Relaxed structures from a DFT study of the asymmetric 22° grain boundary (-1 0 -5)/(1 0 2) in C54 TiSi2

They can include metastable forms and reference structures, such as a clean host or a free molecule. Learned potentials proposed many of the starting structures, and made any amorphous part.

A form of the boundary (164 Si and 82 Ti atoms), relaxed in r2SCAN:
246
Lattice="8.228 0 0.0014 0 12.7446 0.0048 0.1052 -5.5008 33.1065" pbc="T T T"
Si 0.309 3.184 0.049
Ti 3.085 3.177 0.042
Si 5.857 3.17 0.038
Si 1.728 5.429 0.818
Si 4.395 5.448 0.815
Ti 7.172 5.445 0.821
Ti 1.01 11.83 0.794
Si 3.782 11.825 0.783
Si 6.468 11.832 0.786
Si 2.353 1.336 1.628
Ti 5.123 1.34 1.638
Si 7.904 1.337 1.633
Si 0.282 7.711 1.56
Ti 3.056 7.706 1.561
Si 5.837 7.718 1.574
Si 1.734 9.981 2.344
Si 4.424 9.984 2.348
Si 6.475 3.589 2.448
Ti 7.198 9.986 2.35
Ti 1.021 3.587 2.473
Si 3.813 3.596 2.457
Si 0.329 -0.494 3.244
Ti 3.114 -0.493 3.204
Si 5.88 -0.505 3.197
Si 2.371 5.839 3.205
Ti 5.165 5.849 3.194
Si 7.946 5.861 3.207
Ti 1.049 8.127 3.933
Si 3.832 8.118 3.908
Si 6.501 8.136 3.95
Si 1.737 1.716 4.072
Si 4.424 1.753 4.089
Ti 7.208 1.762 4.057
Si 2.384 10.385 4.72
Ti 5.122 10.385 4.74
Si 7.92 10.37 4.73
Si 0.324 4.027 4.943
Ti 3.065 4.009 4.876
Si 5.836 3.998 4.881
Si 6.474 -0.104 5.629
Si 1.73 6.276 5.623
Si 4.407 6.269 5.558
Ti 7.182 6.321 5.585
Si 3.823 -0.171 5.684
Ti 0.994 -0.13 5.777
Ti 3.157 8.517 6.241
Si 0.304 8.556 6.305
Si 2.549 2.02 6.398
Si 5.879 8.57 6.363
Si 7.715 2.256 6.47
Ti 5.134 2.121 6.604
Si 1.747 10.505 7.097
Ti 7.223 10.712 7.13
Si 6.431 4.571 7.218
Si 4.441 10.664 7.18
Si 3.624 4.617 7.307
Ti 0.94 4.565 7.506
Si 7.874 6.791 7.916
Si 5.768 -0.171 7.952
Si 2.499 6.759 7.996
Ti 5.105 6.786 7.965
Si 1.048 1.752 8.22
Ti 3.056 -0.084 8.269
Si 0.527 -0.584 8.499
Si 5.785 9.393 8.785
Ti 7.161 2.974 8.954
Si 4.675 3.384 8.985
Ti 3.072 9.369 8.961
Si 0.418 9.501 9.007
Si 2.809 1.934 9.836
Ti 5.164 1.042 9.939
Ti 1.02 7.187 9.948
Si 6.616 7.228 9.892
Si 7.724 0.937 10.13
Si 3.66 7.212 10.124
Ti 7.154 -1.47 10.347
Si 1.806 -1.496 10.411
Si 4.389 -1.379 10.414
Si 0.242 4.832 10.401
Ti 3.013 4.829 10.387
Si 5.807 4.983 10.434
Ti 5.17 9.009 11.282
Ti 1.036 2.649 11.426
Si 2.349 9.027 11.397
Si 7.979 9.041 11.381
Si 6.502 2.742 11.453
Si 3.985 2.72 11.643
Ti 3.095 0.355 12.078
Si 0.432 0.349 12.235
Si 5.877 0.355 12.213
Si 1.793 6.698 12.23
Ti 7.277 6.688 12.184
Si 4.546 6.743 12.286
Ti 1.107 -1.953 12.931
Si 3.884 -1.941 12.894
Si 6.54 -1.944 12.895
Si 2.405 4.429 12.945
Ti 5.22 4.44 12.985
Si 7.999 4.407 12.968
Si 5.91 8.513 13.737
Si 1.816 2.124 13.78
Ti 7.266 2.102 13.795
Si 0.341 8.501 13.789
Ti 3.123 8.497 13.762
Si 4.505 2.114 13.88
Si 2.451 -0.187 14.533
Ti 5.219 -0.209 14.563
Si 7.969 -0.206 14.571
Ti 1.081 6.187 14.582
Si 3.833 6.201 14.587
Si 6.54 6.199 14.576
Si 1.791 -2.474 15.349
Si 4.447 -2.489 15.346
Ti 7.225 -2.486 15.333
Si 0.357 3.886 15.364
Ti 3.137 3.893 15.351
Si 5.934 3.892 15.371
Ti 1.084 1.578 16.153
Si 3.84 1.587 16.184
Si 6.532 1.584 16.162
Si 2.427 7.985 16.157
Ti 5.213 7.968 16.155
Si 7.985 7.983 16.163
Si 0.354 -0.727 16.945
Si 1.806 5.672 16.947
Si 4.499 5.669 16.925
Ti 3.126 -0.711 16.953
Si 5.912 -0.728 16.952
Ti 7.255 5.679 16.955
Si 2.405 3.364 17.737
Si 7.982 3.371 17.744
Ti 5.202 3.363 17.758
Ti 1.114 9.742 17.776
Si 3.892 9.745 17.763
Si 6.548 9.731 17.759
Si 1.799 1.058 18.533
Si 4.506 1.055 18.522
Ti 7.258 1.069 18.527
Si 0.37 7.463 18.538
Ti 3.12 7.466 18.545
Si 5.888 7.443 18.576
Si 3.834 5.142 19.228
Ti 5.216 -1.24 19.347
Si 7.998 -1.245 19.319
Si 6.523 5.133 19.329
Ti 1.073 5.154 19.314
Si 2.429 -1.257 19.372
Si 0.34 2.849 20.141
Ti 3.119 2.817 20.123
Si 5.934 2.828 20.163
Si 1.799 9.201 20.214
Si 4.455 9.198 20.214
Ti 7.232 9.209 20.177
Si 3.793 0.514 20.823
Ti 1.062 0.568 20.924
Si 6.546 0.558 20.878
Si 2.462 6.902 20.896
Si 7.907 6.907 20.873
Ti 5.244 6.901 21.031
Si 4.354 4.537 21.466
Si 0.36 -1.785 21.727
Si 5.99 -1.771 21.712
Si 1.837 4.514 21.655
Ti 7.303 4.607 21.683
Ti 3.169 -1.753 21.826
Si 2.532 2.273 22.675
Ti 5.326 2.427 22.722
Si 8.097 2.425 22.708
Si 3.95 8.635 22.694
Si 6.533 8.753 22.698
Ti 1.185 8.727 22.762
Si 4.679 0.044 22.984
Si 0.615 6.319 22.979
Si 1.723 0.028 23.216
Ti 7.319 0.069 23.161
Ti 3.175 6.214 23.17
Si 5.53 5.322 23.272
Si 7.921 -2.245 24.102
Ti 5.267 -2.113 24.148
Si 3.664 3.872 24.124
Ti 1.178 4.283 24.155
Si 2.554 -2.136 24.323
Si 7.812 7.84 24.609
Ti 5.283 7.34 24.84
Si 7.291 5.504 24.889
Ti 3.234 0.47 25.144
Si 5.84 0.497 25.112
Si 0.465 0.465 25.193
Si 2.571 7.427 25.156
Ti 7.399 2.692 25.602
Si 4.715 2.639 25.801
Si 3.898 -3.408 25.929
Si 1.908 2.685 25.891
Ti 1.116 -3.456 25.978
Si 6.592 -3.248 26.012
Ti 3.205 5.136 26.504
Si 0.624 5.001 26.639
Si 2.46 -1.314 26.746
Si 5.79 5.237 26.711
Si 8.035 -1.3 26.804
Ti 5.182 -1.261 26.867
Ti 7.345 7.387 27.332
Si 4.516 7.428 27.425
Ti 1.157 0.936 27.524
Si 6.609 0.98 27.485
Si 1.865 7.361 27.48
Si 3.932 0.987 27.55
Ti 5.274 3.247 28.233
Si 8.015 3.229 28.166
Si 2.503 3.259 28.227
Si 0.419 -3.113 28.379
Ti 3.217 -3.128 28.368
Si 5.955 -3.128 28.388
Si 3.915 5.503 29.019
Si 6.602 5.541 29.037
Ti 1.131 5.494 29.052
Si 1.838 -0.88 29.158
Si 4.507 -0.861 29.201
Ti 7.29 -0.87 29.175
Si 0.393 1.395 29.902
Ti 3.174 1.407 29.915
Si 5.968 1.417 29.903
Ti 5.225 7.749 29.905
Si 2.459 7.761 29.912
Si 8.01 7.751 29.864
Ti 7.318 3.669 30.635
Si 1.863 3.667 30.661
Si 4.526 3.661 30.652
Ti 1.141 -2.729 30.758
Si 3.915 -2.728 30.761
Si 6.605 -2.725 30.765
Si 2.502 -0.462 31.535
Si 8.057 -0.454 31.549
Ti 5.283 -0.45 31.548
Si 0.435 5.919 31.476
Ti 3.216 5.916 31.471
Si 5.986 5.92 31.48
Si 1.871 -4.575 32.323
Si 4.557 -4.569 32.325
Ti 7.329 -4.574 32.314
Ti 1.167 1.811 32.287
Si 3.944 1.809 32.294
Si 6.611 1.827 32.291
Si 2.482 4.086 33.07
Ti 5.254 4.079 33.066
Si 8.03 4.073 33.059

A form of the boundary (164 Si and 82 Ti atoms), relaxed in r2SCAN:
246
Lattice="8.228 0 -0.0023 0 12.7446 -0.0022 0.1216 -0.5818 33.2008" pbc="T T T"
Si 2.369 9.556 0.033
Ti 5.143 9.563 0.039
Si 7.919 9.558 0.016
Si 1.746 5.443 0.783
Si 4.44 5.455 0.788
Ti 7.209 5.456 0.801
Ti 1.035 11.825 0.833
Si 3.82 11.818 0.843
Si 6.479 11.822 0.826
Si 2.393 1.322 1.572
Ti 5.16 1.326 1.55
Si 7.934 1.338 1.573
Si 0.307 7.708 1.612
Ti 3.091 7.716 1.607
Si 5.865 7.705 1.614
Ti 1.028 3.597 2.386
Si 3.796 3.609 2.352
Si 6.478 3.614 2.37
Si 1.758 9.98 2.449
Ti 7.209 9.967 2.418
Si 4.416 9.973 2.463
Si 2.366 5.86 3.16
Ti 5.12 5.881 3.209
Si 7.914 5.852 3.248
Si 0.288 12.237 3.279
Ti 3.092 12.236 3.276
Si 5.87 12.218 3.269
Si 1.643 1.656 3.94
Ti 7.151 1.741 3.943
Si 4.383 1.759 3.863
Ti 1.024 8.096 4.012
Si 3.826 8.082 4.033
Si 6.504 8.084 4.03
Si 0.364 3.971 4.818
Ti 3.148 4.07 4.77
Si 5.904 4.06 4.761
Si 7.876 10.381 4.839
Si 2.359 10.423 4.892
Ti 5.105 10.366 4.934
Si 1.839 6.196 5.601
Si 4.43 6.265 5.723
Si 6.428 12.625 5.706
Ti 7.304 6.239 5.779
Ti 0.986 12.633 5.848
Si 3.853 12.613 5.911
Ti 5.104 2.147 6.13
Si 2.345 2.167 6.123
Si 7.704 2.185 6.308
Si 5.784 8.357 6.366
Ti 3.078 8.524 6.423
Si 0.36 8.607 6.376
Ti 1.09 4.127 7.327
Si 3.878 4.105 7.34
Si 6.53 4.12 7.264
Si 1.671 10.446 7.33
Ti 7.208 10.577 7.347
Si 4.538 10.649 7.445
Si 1.301 6.908 7.851
Si 0.634 1.632 8.228
Ti 3.252 1.549 8.299
Si 5.909 1.709 8.36
Ti 7.199 7.865 8.37
Si 4.556 7.959 8.43
Si 2.722 5.492 9.036
Ti 5.307 5.598 9.022
Si 7.872 5.578 9.04
Ti 1.061 12.072 9.089
Si 6.58 12.234 9.071
Si 3.685 12.045 9.203
Ti 3.083 9.691 9.638
Si 0.366 9.684 9.699
Si 5.925 9.695 9.696
Ti 7.279 3.325 9.838
Si 1.834 3.377 9.811
Si 4.468 3.348 9.88
Ti 1.101 7.391 10.556
Ti 5.185 0.998 10.651
Si 7.999 1.02 10.668
Si 2.382 1.067 10.661
Si 3.824 7.407 10.665
Si 6.523 7.403 10.708
Si 0.392 5.113 11.413
Si 4.49 11.438 11.419
Ti 7.232 11.444 11.416
Si 1.763 11.46 11.42
Ti 3.14 5.092 11.464
Si 5.933 5.1 11.459
Ti 1.091 2.807 12.217
Si 3.874 2.803 12.25
Si 6.538 2.809 12.231
Si 8.011 9.149 12.169
Si 2.438 9.179 12.153
Ti 5.236 9.17 12.193
Si 0.353 0.499 13.036
Ti 3.142 0.486 13.028
Si 5.923 0.499 13.023
Si 1.796 6.867 12.993
Si 4.476 6.876 13.042
Ti 7.26 6.862 13.04
Si 2.421 4.569 13.83
Ti 5.206 4.57 13.832
Si 7.989 4.561 13.819
Ti 1.096 10.932 13.8
Si 3.858 10.928 13.807
Si 6.549 10.932 13.81
Si 1.802 2.267 14.608
Si 4.479 2.271 14.629
Ti 7.251 2.264 14.616
Si 0.35 8.639 14.59
Ti 3.126 8.642 14.582
Si 5.919 8.64 14.603
Si 2.432 -0.031 15.41
Ti 5.204 -0.031 15.404
Si 7.979 -0.032 15.409
Ti 1.085 6.342 15.399
Si 3.862 6.346 15.411
Si 6.537 6.336 15.418
Si 0.355 4.043 16.21
Ti 3.133 4.04 16.21
Si 5.919 4.037 16.217
Si 1.794 10.412 16.193
Si 4.474 10.411 16.192
Ti 7.247 10.414 16.198
Ti 1.094 1.743 17.002
Si 3.867 1.746 17.008
Si 6.546 1.745 17.007
Si 2.422 8.12 16.984
Ti 5.207 8.117 16.991
Si 7.985 8.115 16.99
Si 1.804 5.821 17.783
Si 4.478 5.811 17.789
Ti 7.255 5.815 17.802
Si 0.361 12.189 17.792
Ti 3.136 12.188 17.796
Si 5.909 12.188 17.791
Si 2.421 3.517 18.598
Ti 5.215 3.515 18.619
Si 7.99 3.518 18.61
Ti 1.089 9.893 18.584
Si 3.861 9.886 18.572
Si 6.538 9.89 18.593
Si 1.791 1.225 19.391
Si 4.483 1.229 19.394
Ti 7.244 1.225 19.401
Si 0.352 7.596 19.381
Ti 3.134 7.587 19.368
Si 5.92 7.588 19.371
Ti 1.08 5.295 20.161
Si 3.864 5.281 20.159
Si 6.545 5.29 20.207
Si 2.417 11.658 20.178
Ti 5.198 11.671 20.173
Si 7.987 11.658 20.165
Si 0.33 3.008 21.032
Ti 3.105 2.988 21.008
Si 5.902 2.978 21.048
Si 1.802 9.348 20.97
Ti 7.25 9.35 20.984
Si 4.466 9.354 20.951
Si 2.407 7.057 21.742
Ti 5.2 7.065 21.737
Ti 1.108 0.713 21.785
Si 3.85 0.719 21.781
Si 6.577 0.697 21.781
Si 7.948 7.044 21.788
Si 1.817 4.754 22.493
Si 4.516 4.75 22.535
Si 0.342 11.137 22.532
Si 5.958 11.09 22.54
Ti 3.155 11.159 22.55
Ti 7.24 4.766 22.644
Si 3.872 8.809 23.321
Ti 1.062 8.832 23.363
Si 6.506 8.78 23.39
Si 2.416 2.462 23.505
Si 7.974 2.473 23.502
Ti 5.257 2.466 23.563
Si 4.655 0.112 23.998
Si 1.761 -0.077 24.129
Ti 7.279 0.085 24.112
Si 0.468 6.579 24.161
Ti 3.033 6.559 24.179
Si 5.618 6.665 24.165
Si 3.784 4.198 24.771
Ti 1.141 4.292 24.831
Si 2.432 10.448 24.841
Ti 5.088 10.608 24.901
Si 7.707 10.525 24.973
Si 7.04 5.25 25.35
Si 3.802 1.508 25.756
Ti 1.132 1.58 25.854
Si 6.669 1.711 25.871
Si 1.81 8.037 25.936
Ti 7.251 8.03 25.874
Si 4.462 8.052 25.861
Ti 5.262 3.633 26.777
Si 7.981 3.55 26.825
Si 2.556 3.8 26.835
Si 0.636 9.972 26.892
Ti 3.236 10.01 27.071
Si 5.995 9.99 27.077
Si 4.487 -0.456 27.29
Ti 7.354 -0.476 27.353
Ti 1.036 5.918 27.422
Si 1.913 -0.468 27.495
Si 3.91 5.892 27.477
Si 6.501 5.961 27.6
Si 5.982 1.734 28.309
Ti 3.235 1.791 28.267
Si 0.464 1.776 28.362
Si 2.437 8.097 28.439
Ti 5.192 8.087 28.431
Si 7.976 8.186 28.383
Si 1.837 4.073 29.171
Si 4.515 4.075 29.168
Ti 7.316 4.061 29.189
Ti 1.189 10.416 29.258
Si 3.957 10.398 29.338
Si 6.698 10.501 29.261
Si 2.471 -0.061 29.932
Ti 5.248 -0.078 29.925
Si 8.053 -0.08 29.921
Si 0.426 6.305 29.952
Ti 3.22 6.276 29.992
Si 5.974 6.298 30.04
Si 3.924 2.184 30.737
Ti 1.131 2.19 30.783
Si 6.582 2.177 30.751
Si 1.862 8.543 30.831
Si 4.544 8.548 30.849
Ti 7.312 8.56 30.815
Ti 5.25 4.441 31.594
Si 8.034 4.449 31.589
Si 2.475 4.452 31.587
Si 0.406 10.82 31.628
Si 5.948 10.835 31.629
Ti 3.18 10.831 31.651
Si 1.861 0.335 32.375
Si 4.52 0.339 32.358
Ti 7.305 0.332 32.368
Ti 1.132 6.702 32.4
Si 3.901 6.702 32.412
Si 6.594 6.714 32.418
Si 0.422 2.599 33.185
Ti 3.198 2.594 33.161
Si 5.972 2.601 33.168

A form of the boundary (164 Si and 82 Ti atoms), relaxed in r2SCAN:
246
Lattice="8.228 0 0.0033 0 12.7446 -0.0058 -0.0238 -5.6763 33.195" pbc="T T T"
Si 0.306 3.187 0.044
Ti 3.08 3.18 0.044
Si 5.856 3.174 0.038
Si 1.725 5.432 0.816
Si 4.399 5.45 0.814
Ti 7.172 5.446 0.823
Ti 1.015 11.83 0.793
Si 3.785 11.823 0.775
Si 6.475 11.828 0.786
Si 2.352 1.349 1.639
Ti 5.122 1.344 1.64
Si 7.898 1.341 1.636
Si 0.287 7.706 1.56
Ti 3.061 7.705 1.565
Si 5.841 7.713 1.577
Si 1.735 9.977 2.348
Si 4.422 9.98 2.345
Ti 7.197 9.98 2.358
Ti 1.021 3.589 2.465
Si 3.806 3.599 2.463
Si 6.473 3.593 2.452
Si 0.327 -0.488 3.23
Ti 3.106 -0.496 3.179
Si 5.872 -0.502 3.189
Si 2.374 5.834 3.205
Ti 5.169 5.845 3.2
Si 7.949 5.852 3.213
Ti 1.045 8.126 3.932
Si 3.835 8.115 3.914
Si 6.509 8.126 3.961
Si 1.762 1.744 4.092
Si 4.424 1.779 4.091
Ti 7.206 1.765 4.067
Si 2.385 10.38 4.732
Ti 5.132 10.376 4.732
Si 7.927 10.376 4.743
Si 0.28 4.008 4.914
Ti 3.065 4.011 4.904
Si 5.842 3.99 4.908
Si 3.838 -0.146 5.582
Si 6.49 -0.11 5.612
Si 1.749 6.295 5.597
Si 4.408 6.264 5.57
Ti 7.187 6.305 5.598
Ti 1.04 -0.136 5.714
Ti 3.165 8.519 6.253
Si 0.324 8.58 6.315
Si 5.898 8.579 6.384
Si 7.859 2.119 6.54
Ti 5.1 2.128 6.622
Si 2.355 2.158 6.574
Si 1.725 10.554 7.132
Si 4.427 10.679 7.159
Ti 7.238 10.748 7.159
Si 6.407 4.539 7.283
Si 3.703 4.58 7.327
Ti 0.924 4.603 7.413
Si 5.761 -0.15 7.945
Si 7.844 6.834 7.911
Ti 3.085 0.035 7.964
Si 2.484 6.754 7.987
Ti 5.086 6.791 7.988
Si 0.293 0.147 8.151
Si 5.721 9.385 8.776
Ti 7.179 2.816 8.94
Si 4.588 3.179 9.049
Ti 3.033 9.381 8.985
Si 0.433 9.575 9.048
Si 1.609 2.908 9.063
Si 6.59 7.14 9.912
Ti 5.023 0.883 9.993
Ti 0.99 7.145 9.951
Si 2.351 0.912 10.076
Si 3.621 7.193 10.13
Si 7.675 0.836 10.24
Ti 2.984 4.809 10.325
Ti 7.084 -1.558 10.355
Si 0.249 4.719 10.355
Si 5.804 4.859 10.38
Si 1.716 -1.544 10.516
Si 4.327 -1.494 10.5
Ti 5.154 8.914 11.302
Si 2.305 8.948 11.449
Si 7.935 8.964 11.409
Ti 0.987 2.518 11.504
Si 3.802 2.589 11.485
Si 6.395 2.622 11.457
Si 1.744 6.6 12.24
Ti 7.226 6.598 12.205
Si 0.379 0.228 12.349
Ti 3.074 0.223 12.304
Si 5.809 0.259 12.262
Si 4.493 6.642 12.29
Si 6.503 -2.036 12.926
Si 2.362 4.315 12.949
Ti 1.058 -2.065 13.022
Si 3.831 -2.083 12.969
Ti 5.169 4.328 12.972
Si 7.953 4.302 12.983
Si 4.412 2.039 13.846
Ti 7.191 2.006 13.826
Si 0.291 8.392 13.817
Ti 3.07 8.379 13.808
Si 5.857 8.411 13.761
Si 1.759 2.025 13.862
Ti 5.14 -0.296 14.611
Si 7.883 -0.291 14.65
Ti 1.032 6.083 14.607
Si 3.792 6.086 14.612
Si 6.486 6.09 14.589
Si 2.365 -0.301 14.65
Si 1.735 -2.595 15.419
Si 4.403 -2.589 15.391
Ti 7.17 -2.586 15.369
Si 0.29 3.783 15.39
Ti 3.074 3.797 15.388
Si 5.855 3.796 15.392
Ti 1.023 1.481 16.224
Si 3.8 1.496 16.212
Si 6.472 1.5 16.205
Si 2.371 7.866 16.2
Ti 5.15 7.862 16.169
Si 7.919 7.878 16.186
Si 0.299 -0.825 17.006
Ti 3.067 -0.809 17.023
Si 5.847 -0.813 16.993
Si 1.746 5.553 16.987
Si 4.418 5.557 16.98
Ti 7.195 5.572 16.968
Si 2.362 3.257 17.8
Ti 5.144 3.256 17.804
Si 7.928 3.27 17.802
Ti 1.047 9.64 17.824
Si 3.814 9.642 17.802
Si 6.482 9.648 17.773
Si 0.335 7.344 18.543
Si 5.853 7.354 18.542
Si 1.731 0.963 18.604
Si 4.426 0.967 18.581
Ti 7.185 0.97 18.585
Ti 3.078 7.35 18.581
Si 3.805 5.014 19.347
Si 6.459 5.028 19.33
Si 2.361 -1.358 19.432
Ti 5.148 -1.326 19.384
Si 7.927 -1.339 19.375
Ti 1.027 5.047 19.366
Ti 3.048 2.725 20.22
Si 5.856 2.738 20.243
Si 0.265 2.752 20.209
Si 4.386 9.136 20.224
Ti 7.159 9.118 20.17
Si 1.714 9.09 20.266
Si 7.839 6.825 20.844
Si 3.724 0.411 20.902
Si 2.408 6.795 20.931
Ti 5.143 6.831 20.889
Ti 0.991 0.455 20.987
Si 6.474 0.454 20.952
Si 5.913 -1.895 21.743
Si 1.823 4.431 21.735
Si 4.415 4.464 21.707
Ti 7.231 4.535 21.688
Si 0.282 -1.911 21.784
Ti 3.063 -1.861 21.89
Si 3.891 8.547 22.693
Si 6.502 8.597 22.677
Si 2.414 2.194 22.812
Si 7.969 2.334 22.837
Ti 1.134 8.611 22.838
Ti 5.233 2.244 22.867
Si 0.543 6.217 22.953
Si 4.596 -0.139 23.062
Si 5.867 6.141 23.116
Ti 7.228 -0.091 23.242
Ti 3.194 6.17 23.199
Si 1.628 -0.087 23.28
Si 7.784 -2.522 24.144
Si 3.629 3.874 24.144
Si 6.609 4.145 24.13
Ti 5.185 -2.327 24.208
Ti 1.039 4.237 24.252
Si 2.496 -2.332 24.416
Si 7.925 6.906 25.041
Ti 3.132 0.262 25.204
Si 5.734 0.3 25.205
Ti 5.133 7.018 25.229
Si 2.456 7.203 25.247
Si 0.374 0.219 25.281
Ti 7.293 2.45 25.78
Si 1.81 2.515 25.909
Si 4.514 2.474 25.866
Ti 0.979 -3.695 26.033
Si 3.791 -3.626 26.034
Si 6.492 -3.501 26.061
Ti 3.118 4.925 26.571
Si 5.862 4.895 26.618
Si 0.359 4.934 26.652
Si 2.319 -1.526 26.808
Ti 5.053 -1.466 26.94
Si 7.893 -1.526 26.878
Ti 7.177 7.189 27.478
Ti 1.03 0.748 27.594
Si 3.809 0.789 27.623
Si 6.469 0.758 27.595
Si 1.727 7.163 27.58
Si 4.38 7.199 27.611
Ti 5.153 3.042 28.289
Si 7.937 3.045 28.278
Si 2.376 3.063 28.284
Si 0.291 -3.323 28.45
Ti 3.085 -3.323 28.461
Si 5.832 -3.327 28.461
Ti 1.011 5.288 29.125
Si 3.794 5.275 29.101
Si 6.455 5.309 29.101
Si 1.709 -1.073 29.232
Si 4.383 -1.062 29.278
Ti 7.172 -1.073 29.261
Si 0.268 1.201 29.979
Ti 3.048 1.208 29.993
Si 5.844 1.22 29.987
Ti 5.112 7.55 30.013
Si 7.89 7.542 29.962
Si 2.345 7.556 30.003
Si 1.745 3.46 30.741
Si 4.411 3.454 30.729
Ti 7.196 3.464 30.728
Ti 1.021 -2.927 30.834
Si 3.796 -2.926 30.847
Si 6.482 -2.924 30.845
Si 2.377 -0.659 31.615
Ti 5.157 -0.652 31.627
Si 7.931 -0.653 31.632
Si 0.319 5.712 31.557
Ti 3.095 5.709 31.553
Si 5.866 5.704 31.553
Si 1.743 -4.775 32.406
Si 4.432 -4.77 32.417
Ti 7.203 -4.777 32.4
Ti 1.045 1.607 32.37
Si 3.819 1.604 32.378
Si 6.492 1.621 32.376
Ti 5.137 3.873 33.149
Si 7.912 3.866 33.148
Si 2.361 3.88 33.154
